Relaxed point defects in LiTa2GaZrSn2O13 (C2221)

Each is one defect in a periodic cell, named by the atoms that it adds and removes. Nearby atoms may have rearranged, and its site needn't be the most stable one. Unless it was free, the lattice is the bulk crystal's, which may come from another functional.

One interstitial H atom (Ga8HLi8O104Sn16Ta16Zr8, charge +1), loosely relaxed in r2SCAN:
161
Lattice="0 -9.6474 0 0 -4.8237 -9.3145 20.0606 -2.4118 -4.6573" pbc="T T T"
O 18.581 -12.893 -12.852
O 18.582 -8.068 -12.852
O 14.121 -15.381 -12.586
O 17.159 -15.343 -12.647
O 17.163 -10.519 -12.648
Zr 12.516 -9.632 -11.66
Zr 12.505 -14.48 -11.64
Ga 15.573 -14.471 -11.647
Ta 18.641 -14.471 -11.645
Ga 15.578 -9.645 -11.646
Ta 18.644 -9.645 -11.648
O 7.623 -13.591 -10.671
O 14.127 -13.57 -10.698
O 7.601 -8.787 -10.705
O 10.829 -8.749 -10.698
O 14.132 -8.73 -10.708
O 10.813 -13.578 -10.643
O 17.161 -13.599 -10.645
O 17.162 -8.775 -10.645
O 18.586 -11.226 -10.442
O 18.582 -6.402 -10.441
O 9.236 -11.177 -10.259
O 12.5 -11.16 -10.265
O 5.865 -11.129 -10.277
O 15.708 -11.147 -10.282
O 5.933 -6.335 -10.263
O 9.223 -6.345 -10.28
O 15.702 -6.321 -10.281
O 12.454 -6.35 -10.249
Zr 7.472 -11.953 -9.427
Sn 10.881 -12.005 -9.363
Ta 1.406 -12.057 -9.321
Ga 4.453 -12.082 -9.29
Sn 14.079 -12.067 -9.309
Ta 17.161 -12.059 -9.321
Li 20.007 -12.062 -9.318
Ta 1.418 -7.232 -9.32
Ga 4.482 -7.237 -9.312
Zr 7.555 -7.237 -9.333
Sn 10.832 -7.235 -9.33
Sn 14.062 -7.236 -9.314
Ta 17.152 -7.235 -9.32
Li 20.001 -7.237 -9.318
O 15.71 -12.978 -8.35
O 5.956 -12.947 -8.382
O 12.446 -12.931 -8.383
O 5.937 -8.143 -8.377
O 9.225 -8.111 -8.365
O 12.449 -8.12 -8.384
O 15.702 -8.15 -8.351
O 2.895 -12.933 -8.313
O 2.903 -8.108 -8.317
O 18.585 -12.892 -8.194
O 0 -12.842 -8.154
O 18.581 -8.07 -8.195
O 0.004 -8.015 -8.153
O 9.239 -12.808 -8.135
O 1.481 -10.48 -8.113
O 1.484 -5.657 -8.111
O 4.359 -10.564 -7.954
O 10.829 -10.531 -7.961
O 17.162 -10.52 -7.993
O 4.373 -5.732 -7.955
O 10.809 -5.713 -7.957
O 17.162 -5.697 -7.991
O 14.133 -10.557 -7.927
O 7.618 -10.523 -7.945
O 7.621 -5.697 -7.938
O 14.122 -5.732 -7.928
H 9.259 -12.205 -7.333
Li 0.059 -9.648 -6.99
Ta 2.906 -9.645 -6.989
Sn 5.998 -9.65 -6.996
Sn 9.239 -9.593 -6.993
Zr 12.51 -9.648 -6.992
Ga 15.574 -9.643 -6.987
Ta 18.635 -9.647 -6.992
Li 0.062 -4.822 -6.99
Ta 2.91 -4.828 -6.985
Sn 6.009 -4.815 -6.994
Zr 12.503 -4.821 -6.985
Ga 15.575 -4.826 -6.989
Ta 18.638 -4.823 -6.988
Sn 9.23 -4.938 -6.923
O 14.126 -3.913 -6.054
O 7.603 -8.784 -6.039
O 10.835 -8.755 -6.019
O 17.161 -8.774 -5.987
O 4.364 -8.733 -6.025
O 14.125 -8.736 -6.046
O 7.621 -3.969 -6.035
O 10.816 -3.957 -6.023
O 17.162 -3.95 -5.987
O 4.368 -3.907 -6.031
O 1.481 -8.814 -5.866
O 1.484 -3.991 -5.867
O 0.003 -11.28 -5.827
O 9.235 -11.258 -5.77
O 18.581 -11.224 -5.784
O 0.005 -6.455 -5.826
O 18.58 -6.401 -5.783
O 2.899 -11.184 -5.663
O 2.904 -6.364 -5.664
O 5.935 -11.156 -5.618
O 12.446 -11.183 -5.606
O 15.702 -11.141 -5.625
O 9.222 -6.399 -5.569
O 12.443 -6.35 -5.587
O 5.951 -6.33 -5.598
O 15.703 -6.32 -5.627
Zr 7.55 -12.057 -4.668
Sn 14.062 -12.053 -4.668
Ta 17.153 -12.057 -4.659
Li 20.002 -12.059 -4.661
Ga 4.476 -12.047 -4.675
Ta 1.416 -7.238 -4.657
Ga 4.484 -7.23 -4.669
Sn 14.062 -7.231 -4.662
Ta 17.152 -7.235 -4.658
Li 20.001 -7.23 -4.661
Ta 1.417 -2.415 -4.657
Sn 10.829 -2.423 -4.667
Zr 7.54 -7.271 -4.622
Sn 10.84 -7.26 -4.626
O 5.917 -8.151 -3.696
O 9.228 -8.157 -3.687
O 2.901 -8.107 -3.657
O 12.466 -8.125 -3.709
O 15.701 -8.149 -3.695
O 2.9 -3.285 -3.661
O 5.936 -3.307 -3.739
O 9.216 -3.307 -3.716
O 12.456 -3.299 -3.74
O 15.7 -3.323 -3.699
O 1.482 -10.481 -3.454
O 0.004 -8.016 -3.495
O 1.479 -5.655 -3.457
O 0.002 -3.193 -3.496
O 4.363 -10.562 -3.297
O 7.609 -10.523 -3.278
O 10.826 -10.55 -3.301
O 4.36 -5.73 -3.309
O 10.831 -5.742 -3.263
O 14.134 -5.724 -3.281
O 7.599 -5.745 -3.219
Sn 5.983 -4.796 -2.362
Sn 5.998 -9.656 -2.319
Sn 9.238 -9.659 -2.323
Li 0.059 -9.647 -2.332
Ta 2.909 -9.647 -2.334
Li 0.054 -4.823 -2.333
Ta 2.902 -4.826 -2.329
Sn 9.238 -4.82 -2.339
O 4.362 -8.738 -1.355
O 4.36 -3.901 -1.375
O 1.481 -8.813 -1.209
O -0.001 -6.452 -1.169
O 1.48 -3.989 -1.211
O 0.004 -1.631 -1.168
O 2.891 -6.362 -1.009
O 2.901 -1.538 -1.005

One interstitial H atom (Ga8HLi8O104Sn16Ta16Zr8, charge -1), loosely relaxed in r2SCAN:
161
Lattice="0 -9.6474 0 0 -4.8237 -9.3145 20.0606 -2.4118 -4.6573" pbc="T T T"
Li 19.99 -12.065 -13.94
O 18.572 -12.906 -12.824
O 20.045 -10.436 -12.783
O 18.578 -8.086 -12.844
O 14.13 -15.389 -12.578
O 17.164 -15.347 -12.635
O 14.119 -10.566 -12.577
O 17.149 -10.537 -12.634
Zr 12.486 -9.649 -11.653
Zr 12.51 -14.467 -11.645
Ga 15.595 -14.486 -11.646
Ta 18.728 -14.488 -11.619
Ga 15.559 -9.655 -11.631
Ta 18.603 -9.661 -11.62
O 7.619 -13.56 -10.74
O 14.136 -13.563 -10.711
O 10.834 -13.549 -10.718
O 7.584 -8.755 -10.746
O 10.823 -8.728 -10.72
O 14.112 -8.739 -10.706
O 17.167 -13.62 -10.629
O 17.143 -8.786 -10.628
O 20.052 -8.888 -10.474
O 18.551 -6.446 -10.463
O 18.581 -11.245 -10.427
O 15.698 -11.151 -10.278
O 5.929 -11.133 -10.276
O 9.23 -11.137 -10.268
O 5.93 -6.304 -10.267
O 9.229 -6.314 -10.279
O 15.688 -6.33 -10.276
O 12.452 -11.164 -10.248
O 12.452 -6.337 -10.243
Ta 1.452 -12.014 -9.389
Zr 7.561 -7.232 -9.363
Sn 10.825 -12.059 -9.327
Sn 14.055 -12.059 -9.323
Ta 17.148 -12.108 -9.325
Li 20.021 -12.131 -9.301
Ga 4.48 -12.026 -9.345
Zr 7.557 -12.042 -9.333
Ta 1.416 -7.271 -9.265
Li 19.965 -7.263 -9.327
Ga 4.475 -7.237 -9.337
Sn 10.823 -7.235 -9.331
Sn 14.051 -7.24 -9.316
Ta 17.142 -7.211 -9.285
O 5.935 -12.973 -8.422
O 9.223 -12.971 -8.394
O 12.452 -12.961 -8.405
O 15.681 -12.978 -8.353
O 9.222 -8.152 -8.405
O 15.687 -8.159 -8.354
O 5.929 -8.129 -8.406
O 12.445 -8.136 -8.402
O 2.888 -12.932 -8.325
O 2.895 -8.114 -8.288
O 0.013 -12.85 -8.151
O 18.552 -12.857 -8.157
O 20.051 -10.46 -8.151
O 18.557 -8.091 -8.182
O 19.787 -5.599 -8.244
O 1.474 -10.495 -8.09
O 1.48 -5.656 -8.109
O 4.368 -10.568 -7.95
O 17.134 -10.526 -7.984
O 4.351 -5.753 -7.977
O 17.091 -5.704 -7.96
O 10.835 -10.565 -7.938
O 14.119 -10.563 -7.929
O 7.606 -10.521 -7.939
O 7.619 -5.73 -7.936
O 10.83 -5.744 -7.937
O 14.115 -5.746 -7.919
Li 0.063 -9.654 -6.956
Ta 2.899 -9.704 -6.95
Ga 15.567 -9.656 -6.987
Ta 18.626 -9.7 -7.011
Sn 6.003 -9.608 -7.019
Sn 9.234 -9.637 -7.008
Zr 12.496 -9.647 -6.994
Li 20.024 -7.251 -6.967
Li 0.066 -4.858 -6.994
Ta 2.919 -4.8 -7.012
Sn 6.014 -4.836 -7.039
Sn 9.236 -4.818 -7.007
Zr 12.493 -4.826 -6.996
Ga 15.557 -4.831 -6.965
Ta 18.615 -4.81 -6.958
O 7.611 -8.727 -6.093
O 10.831 -8.718 -6.067
O 14.123 -8.735 -6.055
O 4.405 -3.904 -6.113
O 7.607 -3.919 -6.102
O 10.833 -3.898 -6.064
O 17.157 -8.791 -5.978
O 4.361 -8.738 -6.021
O 14.112 -3.914 -6.045
O 17.108 -3.944 -5.971
O 1.471 -8.849 -5.854
O 0.021 -11.336 -5.78
O 18.579 -11.245 -5.775
O 20.032 -8.88 -5.819
O 18.555 -6.409 -5.764
O 20.053 -4.064 -5.817
O 1.493 -4.037 -5.815
O 2.889 -6.372 -5.671
O 2.904 -11.208 -5.649
O 12.466 -11.159 -5.586
O 6.001 -11.111 -5.643
O 9.25 -11.128 -5.616
O 15.695 -11.143 -5.611
O 5.93 -6.318 -5.621
O 9.228 -6.302 -5.607
O 12.454 -6.335 -5.58
O 15.692 -6.337 -5.603
Ga 4.597 -12.003 -4.764
Zr 7.607 -12.065 -4.672
Sn 10.842 -12.052 -4.673
Li 20.028 -12.053 -4.654
Ta 17.15 -7.272 -4.653
Ta 1.423 -7.25 -4.672
Ga 4.479 -7.209 -4.659
Zr 7.56 -7.221 -4.678
Sn 10.823 -7.231 -4.67
Sn 14.056 -7.241 -4.655
Sn 14.064 -2.413 -4.657
Ta 17.153 -2.401 -4.624
Ta 1.487 -2.538 -4.513
O 3.254 -3.251 -3.824
O 6.006 -3.315 -3.757
O 15.688 -8.165 -3.688
O 2.887 -8.144 -3.663
O 5.932 -8.118 -3.725
O 9.224 -8.149 -3.741
O 12.448 -8.135 -3.744
O 9.246 -3.331 -3.735
O 12.457 -3.311 -3.743
O 15.694 -3.329 -3.678
O 1.49 -10.56 -3.412
O 1.463 -5.726 -3.439
O 10.843 -10.564 -3.279
O 4.397 -10.519 -3.307
O 7.614 -10.535 -3.27
O 4.312 -5.715 -3.317
O 7.593 -5.719 -3.265
O 10.825 -5.743 -3.276
H 1.498 -3.543 -3.051
Ta 2.83 -4.637 -2.45
Sn 9.243 -9.639 -2.351
Sn 5.957 -4.821 -2.368
Li 0.079 -9.669 -2.313
Ta 2.934 -9.655 -2.329
Sn 6.017 -9.625 -2.342
Sn 9.22 -4.825 -2.342
O 4.361 -8.728 -1.359
O 4.335 -3.889 -1.385
O 1.487 -8.819 -1.218
O 1.433 -4.05 -1.093
O 2.889 -6.33 -1.026
O 2.88 -1.57 -1.02
